Relaxed structures from a DFT study of CF2C(O)CC(CF3)O adsorbed on Al-terminated θ-CuAl2(001)

They can include metastable forms and reference structures, such as a clean host or a free molecule. Learned potentials proposed many of the starting structures, and made any amorphous part.

A slab (Al80C5Cu30F5O2), relaxed in rev-vdW-DF2 with the first 60 atoms held:
122
Lattice="13.5152 0 0 0 13.5152 0 0 0 25" pbc="T T F"
Al 2.275 0.068 6
Al 5.474 0.428 6
Al 13.447 2.275 6
Al 3.131 2.635 6
Al 7.681 2.771 6
Al 10.88 3.131 6
Al 5.338 4.978 6
Al 8.537 5.338 6
Al 13.087 5.474 6
Al 2.771 5.834 6
Al 10.744 7.681 6
Al 0.428 8.041 6
Al 4.978 8.177 6
Al 8.177 8.537 6
Al 2.635 10.384 6
Al 5.834 10.744 6
Al 10.384 10.88 6
Al 0.068 11.24 6
Al 8.041 13.087 6
Al 11.24 13.447 6
Cu 0 0 7.218
Cu 9.461 1.352 7.218
Cu 5.406 2.703 7.218
Cu 1.352 4.055 7.218
Cu 10.812 5.406 7.218
Cu 6.758 6.758 7.218
Cu 2.703 8.109 7.218
Cu 12.164 9.461 7.218
Cu 8.109 10.812 7.218
Cu 4.055 12.164 7.218
Al 3.987 0.924 8.435
Al 7.186 1.284 8.435
Al 11.736 1.419 8.435
Al 1.419 1.779 8.435
Al 9.393 3.627 8.435
Al 12.591 3.987 8.435
Al 3.627 4.122 8.435
Al 6.826 4.482 8.435
Al 1.284 6.33 8.435
Al 4.482 6.69 8.435
Al 9.033 6.826 8.435
Al 12.232 7.186 8.435
Al 6.69 9.033 8.435
Al 9.889 9.393 8.435
Al 0.924 9.529 8.435
Al 4.122 9.889 8.435
Al 12.096 11.736 8.435
Al 1.779 12.096 8.435
Al 6.33 12.232 8.435
Al 9.529 12.591 8.435
Cu 0 0 9.653
Cu 9.461 1.352 9.653
Cu 5.406 2.703 9.653
Cu 1.352 4.055 9.653
Cu 10.812 5.406 9.653
Cu 6.758 6.758 9.653
Cu 2.703 8.109 9.653
Cu 12.164 9.461 9.653
Cu 8.109 10.812 9.653
Cu 4.055 12.164 9.653
Al 5.519 0.413 10.741
Al 2.284 0.122 10.826
Al 7.69 2.804 10.808
Al 10.955 3.125 10.786
Al 5.288 4.984 10.787
Al 8.534 5.331 10.816
Al 10.734 7.688 10.826
Al 0.426 7.985 10.761
Al 4.966 8.157 10.845
Al 8.188 8.537 10.813
Al 2.607 10.367 10.813
Al 5.811 10.71 10.805
Al 10.395 10.915 10.803
Al 0.078 11.234 10.812
Al 8.037 13.091 10.819
Al 11.261 13.468 10.843
Al 0.011 2.265 10.921
Al 3.116 2.663 10.896
Al 13.108 5.45 10.851
Al 2.738 5.808 10.879
Cu 9.443 1.369 12.131
Cu 5.401 2.718 12.095
Cu 1.336 4.045 12.098
Cu 10.81 5.442 12.106
Cu 6.762 6.767 12.119
Cu 12.155 9.442 12.114
Cu 8.096 10.827 12.126
Cu 4.007 12.162 12.126
Cu 0.027 0.016 12.194
Cu 2.704 8.036 12.165
Al 4.036 0.912 12.997
Al 11.72 1.6 13.044
Al 12.467 7.138 13.003
Al 7.148 1.256 13.078
Al 9.359 3.676 13.083
Al 6.836 4.484 13.1
Al 4.49 6.499 13.056
Al 9.038 6.872 13.097
Al 6.62 9.061 13.076
Al 0.894 9.403 13.143
Al 9.863 9.36 13.079
Al 4.128 9.866 13.096
Al 12.061 11.712 13.089
Al 1.708 11.913 13.055
Al 6.311 12.287 13.066
Al 9.589 12.585 13.08
Al 12.552 4.159 13.29
Al 3.612 4.024 13.351
Al 1.492 6.222 13.458
Al 0.968 1.772 13.677
O 2.811 1.439 14.225
C 2.892 2.795 14.868
C 1.454 3.12 15.054
O 1.627 5.519 15.14
C 0.939 4.371 15.294
C 12.968 4.504 15.317
F 12.55 5.73 15.811
F 4.956 2.152 15.868
C 3.701 2.644 16.138
F 12.351 3.545 16.101
F 3.859 3.843 16.741
F 3.154 1.795 17.04

A slab (Al80C5Cu30F5O2), relaxed in rev-vdW-DF2 with the first 60 atoms held:
122
Lattice="13.5152 0 0 0 13.5152 0 0 0 25" pbc="T T F"
Al 2.275 0.068 6
Al 5.474 0.428 6
Al 13.447 2.275 6
Al 3.131 2.635 6
Al 7.681 2.771 6
Al 10.88 3.131 6
Al 5.338 4.978 6
Al 8.537 5.338 6
Al 13.087 5.474 6
Al 2.771 5.834 6
Al 10.744 7.681 6
Al 0.428 8.041 6
Al 4.978 8.177 6
Al 8.177 8.537 6
Al 2.635 10.384 6
Al 5.834 10.744 6
Al 10.384 10.88 6
Al 0.068 11.24 6
Al 8.041 13.087 6
Al 11.24 13.447 6
Cu 0 0 7.218
Cu 9.461 1.352 7.218
Cu 5.406 2.703 7.218
Cu 1.352 4.055 7.218
Cu 10.812 5.406 7.218
Cu 6.758 6.758 7.218
Cu 2.703 8.109 7.218
Cu 12.164 9.461 7.218
Cu 8.109 10.812 7.218
Cu 4.055 12.164 7.218
Al 3.987 0.924 8.435
Al 7.186 1.284 8.435
Al 11.736 1.419 8.435
Al 1.419 1.779 8.435
Al 9.393 3.627 8.435
Al 12.591 3.987 8.435
Al 3.627 4.122 8.435
Al 6.826 4.482 8.435
Al 1.284 6.33 8.435
Al 4.482 6.69 8.435
Al 9.033 6.826 8.435
Al 12.232 7.186 8.435
Al 6.69 9.033 8.435
Al 9.889 9.393 8.435
Al 0.924 9.529 8.435
Al 4.122 9.889 8.435
Al 12.096 11.736 8.435
Al 1.779 12.096 8.435
Al 6.33 12.232 8.435
Al 9.529 12.591 8.435
Cu 0 0 9.653
Cu 9.461 1.352 9.653
Cu 5.406 2.703 9.653
Cu 1.352 4.055 9.653
Cu 10.812 5.406 9.653
Cu 6.758 6.758 9.653
Cu 2.703 8.109 9.653
Cu 12.164 9.461 9.653
Cu 8.109 10.812 9.653
Cu 4.055 12.164 9.653
Al 8.519 5.288 10.744
Al 2.298 0.073 10.815
Al 5.518 0.391 10.771
Al 13.432 2.274 10.825
Al 3.137 2.616 10.825
Al 7.677 2.756 10.832
Al 10.896 3.117 10.813
Al 5.321 4.996 10.805
Al 13.097 5.485 10.819
Al 2.793 5.832 10.806
Al 10.686 7.707 10.816
Al 0.419 8.035 10.81
Al 5.012 8.232 10.771
Al 2.62 10.39 10.827
Al 0.054 11.232 10.829
Al 11.212 13.378 10.767
Al 8.157 8.568 10.905
Al 5.868 10.766 10.863
Al 10.336 10.825 10.916
Al 8.052 13.046 10.897
Cu 0.016 0.014 12.115
Cu 9.43 1.352 12.133
Cu 5.405 2.718 12.126
Cu 1.362 4.037 12.134
Cu 10.832 5.425 12.127
Cu 6.768 6.769 12.099
Cu 2.709 8.122 12.111
Cu 8.104 10.811 12.111
Cu 4.062 12.126 12.135
Cu 12.126 9.456 12.169
Al 7.078 1.107 13.027
Al 9.023 6.768 13.019
Al 12.357 7.161 13.05
Al 4.297 9.799 13.034
Al 12.002 11.84 13.047
Al 4.052 0.877 13.116
Al 11.705 1.396 13.097
Al 1.553 1.731 13.066
Al 9.357 3.661 13.085
Al 12.569 3.885 13.072
Al 3.669 4.242 13.065
Al 6.873 4.487 13.078
Al 1.313 6.322 13.109
Al 4.512 6.745 13.11
Al 0.938 9.56 13.094
Al 1.755 12.045 13.091
Al 6.778 8.926 13.404
Al 6.231 12.039 13.38
Al 9.49 12.714 13.364
Al 10.107 9.772 13.574
O 9.356 8.113 14.194
C 8.213 8.821 14.912
C 8.747 10.213 14.967
O 8.802 12.573 15.017
C 8.158 11.414 15.283
C 6.696 11.665 15.428
F 7.849 6.689 15.892
F 5.995 10.596 15.955
C 8.062 8.019 16.192
F 6.396 12.753 16.223
F 7.028 8.419 16.949
F 9.176 8.052 16.968

A slab (Al80C5Cu30F5O2), relaxed in rev-vdW-DF2 with the first 60 atoms held:
122
Lattice="13.5152 0 0 0 13.5152 0 0 0 25" pbc="T T F"
Al 2.275 0.068 6
Al 5.474 0.428 6
Al 13.447 2.275 6
Al 3.131 2.635 6
Al 7.681 2.771 6
Al 10.88 3.131 6
Al 5.338 4.978 6
Al 8.537 5.338 6
Al 13.087 5.474 6
Al 2.771 5.834 6
Al 10.744 7.681 6
Al 0.428 8.041 6
Al 4.978 8.177 6
Al 8.177 8.537 6
Al 2.635 10.384 6
Al 5.834 10.744 6
Al 10.384 10.88 6
Al 0.068 11.24 6
Al 8.041 13.087 6
Al 11.24 13.447 6
Cu 0 0 7.218
Cu 9.461 1.352 7.218
Cu 5.406 2.703 7.218
Cu 1.352 4.055 7.218
Cu 10.812 5.406 7.218
Cu 6.758 6.758 7.218
Cu 2.703 8.109 7.218
Cu 12.164 9.461 7.218
Cu 8.109 10.812 7.218
Cu 4.055 12.164 7.218
Al 3.987 0.924 8.435
Al 7.186 1.284 8.435
Al 11.736 1.419 8.435
Al 1.419 1.779 8.435
Al 9.393 3.627 8.435
Al 12.591 3.987 8.435
Al 3.627 4.122 8.435
Al 6.826 4.482 8.435
Al 1.284 6.33 8.435
Al 4.482 6.69 8.435
Al 9.033 6.826 8.435
Al 12.232 7.186 8.435
Al 6.69 9.033 8.435
Al 9.889 9.393 8.435
Al 0.924 9.529 8.435
Al 4.122 9.889 8.435
Al 12.096 11.736 8.435
Al 1.779 12.096 8.435
Al 6.33 12.232 8.435
Al 9.529 12.591 8.435
Cu 0 0 9.653
Cu 9.461 1.352 9.653
Cu 5.406 2.703 9.653
Cu 1.352 4.055 9.653
Cu 10.812 5.406 9.653
Cu 6.758 6.758 9.653
Cu 2.703 8.109 9.653
Cu 12.164 9.461 9.653
Cu 8.109 10.812 9.653
Cu 4.055 12.164 9.653
Al 2.291 0.087 10.806
Al 5.501 0.433 10.786
Al 3.131 2.62 10.822
Al 5.342 4.971 10.819
Al 8.528 5.294 10.775
Al 13.085 5.457 10.785
Al 2.799 5.81 10.796
Al 10.701 7.681 10.793
Al 0.419 8.004 10.808
Al 4.984 8.206 10.811
Al 8.181 8.532 10.811
Al 2.635 10.391 10.812
Al 10.381 10.897 10.822
Al 0.105 11.229 10.795
Al 8.017 13.116 10.777
Al 11.236 13.44 10.756
Al 13.396 2.282 10.874
Al 7.712 2.752 10.907
Al 10.905 3.126 10.918
Al 5.841 10.757 10.853
Cu 9.489 1.363 12.113
Cu 1.32 4.02 12.149
Cu 10.82 5.401 12.107
Cu 6.738 6.776 12.103
Cu 2.702 8.114 12.124
Cu 12.15 9.452 12.127
Cu 8.099 10.812 12.135
Cu 4.092 12.171 12.126
Cu 0.012 13.5 12.115
Cu 5.456 2.699 12.155
Al 6.42 12.484 13.023
Al 4.021 0.924 13.116
Al 1.519 1.724 13.076
Al 3.636 4.131 13.098
Al 6.931 4.518 13.053
Al 1.291 6.354 13.071
Al 4.451 6.618 13.066
Al 8.995 6.756 13.119
Al 12.267 7.215 13.06
Al 6.641 9.042 13.094
Al 9.828 9.26 13.073
Al 0.947 9.612 13.07
Al 4.165 9.882 13.094
Al 12.038 11.693 13.051
Al 1.819 12.085 13.096
Al 9.489 12.578 13.077
Al 9.438 3.697 13.238
Al 11.589 0.835 13.332
Al 7.293 1.467 13.426
Al 12.745 4.518 13.366
O 12.01 1.707 14.864
C 9.946 2.848 15.036
O 7.756 1.88 15.131
C 11.341 2.788 15.214
C 12.209 3.987 15.34
C 8.971 2.091 15.609
F 11.558 5.033 15.961
F 13.349 3.715 16.072
F 9.156 0.012 16.722
C 9.186 1.362 16.933
F 10.372 1.65 17.507
F 8.212 1.649 17.823

A slab (Al80C5Cu30F5O2), relaxed in rev-vdW-DF2 with the first 60 atoms held:
122
Lattice="13.5152 0 0 0 13.5152 0 0 0 25" pbc="T T F"
Al 2.275 0.068 6
Al 5.474 0.428 6
Al 13.447 2.275 6
Al 3.131 2.635 6
Al 7.681 2.771 6
Al 10.88 3.131 6
Al 5.338 4.978 6
Al 8.537 5.338 6
Al 13.087 5.474 6
Al 2.771 5.834 6
Al 10.744 7.681 6
Al 0.428 8.041 6
Al 4.978 8.177 6
Al 8.177 8.537 6
Al 2.635 10.384 6
Al 5.834 10.744 6
Al 10.384 10.88 6
Al 0.068 11.24 6
Al 8.041 13.087 6
Al 11.24 13.447 6
Cu 0 0 7.218
Cu 9.461 1.352 7.218
Cu 5.406 2.703 7.218
Cu 1.352 4.055 7.218
Cu 10.812 5.406 7.218
Cu 6.758 6.758 7.218
Cu 2.703 8.109 7.218
Cu 12.164 9.461 7.218
Cu 8.109 10.812 7.218
Cu 4.055 12.164 7.218
Al 3.987 0.924 8.435
Al 7.186 1.284 8.435
Al 11.736 1.419 8.435
Al 1.419 1.779 8.435
Al 9.393 3.627 8.435
Al 12.591 3.987 8.435
Al 3.627 4.122 8.435
Al 6.826 4.482 8.435
Al 1.284 6.33 8.435
Al 4.482 6.69 8.435
Al 9.033 6.826 8.435
Al 12.232 7.186 8.435
Al 6.69 9.033 8.435
Al 9.889 9.393 8.435
Al 0.924 9.529 8.435
Al 4.122 9.889 8.435
Al 12.096 11.736 8.435
Al 1.779 12.096 8.435
Al 6.33 12.232 8.435
Al 9.529 12.591 8.435
Cu 0 0 9.653
Cu 9.461 1.352 9.653
Cu 5.406 2.703 9.653
Cu 1.352 4.055 9.653
Cu 10.812 5.406 9.653
Cu 6.758 6.758 9.653
Cu 2.703 8.109 9.653
Cu 12.164 9.461 9.653
Cu 8.109 10.812 9.653
Cu 4.055 12.164 9.653
Al 2.294 0.083 10.81
Al 5.506 0.41 10.811
Al 13.435 2.274 10.816
Al 3.131 2.623 10.813
Al 7.684 2.787 10.807
Al 10.899 3.13 10.814
Al 5.313 4.997 10.804
Al 8.521 5.327 10.815
Al 13.094 5.488 10.812
Al 2.794 5.819 10.795
Al 10.74 7.687 10.826
Al 0.425 8.02 10.817
Al 8.209 8.53 10.775
Al 2.6 10.398 10.758
Al 10.386 10.899 10.816
Al 0.071 11.236 10.828
Al 8.02 13.097 10.799
Al 11.231 13.432 10.811
Al 4.978 8.194 10.884
Al 5.833 10.747 10.909
Cu 9.477 1.376 12.106
Cu 5.41 2.702 12.107
Cu 1.347 4.033 12.114
Cu 10.804 5.415 12.133
Cu 6.73 6.789 12.124
Cu 2.704 8.07 12.113
Cu 12.166 9.463 12.144
Cu 8.105 10.83 12.114
Cu 4.099 12.155 12.124
Cu 0.009 13.503 12.134
Al 3.984 0.92 13.094
Al 7.192 1.242 13.054
Al 11.754 1.456 13.084
Al 1.499 1.746 13.076
Al 9.307 3.66 13.068
Al 12.577 3.944 13.082
Al 3.643 4.18 13.055
Al 6.823 4.496 13.091
Al 1.28 6.301 13.097
Al 9.02 6.875 13.091
Al 12.312 7.16 13.085
Al 6.718 9.062 13.093
Al 9.862 9.358 13.086
Al 0.955 9.571 13.077
Al 3.993 9.885 13.087
Al 11.998 11.768 13.081
Al 1.806 12.055 13.083
Al 9.511 12.623 13.106
Al 4.467 6.651 13.237
Al 6.392 12.281 13.298
C 5.298 9.466 14.654
O 4.833 7.139 14.956
O 6.197 11.725 14.977
C 5.287 10.796 15.317
C 5.204 8.291 15.414
C 4.263 11.154 16.13
F 3.286 10.338 16.538
F 4.117 12.37 16.645
C 5.631 8.175 16.892
F 6.43 7.088 17.034
F 6.327 9.237 17.341
F 4.558 8 17.698
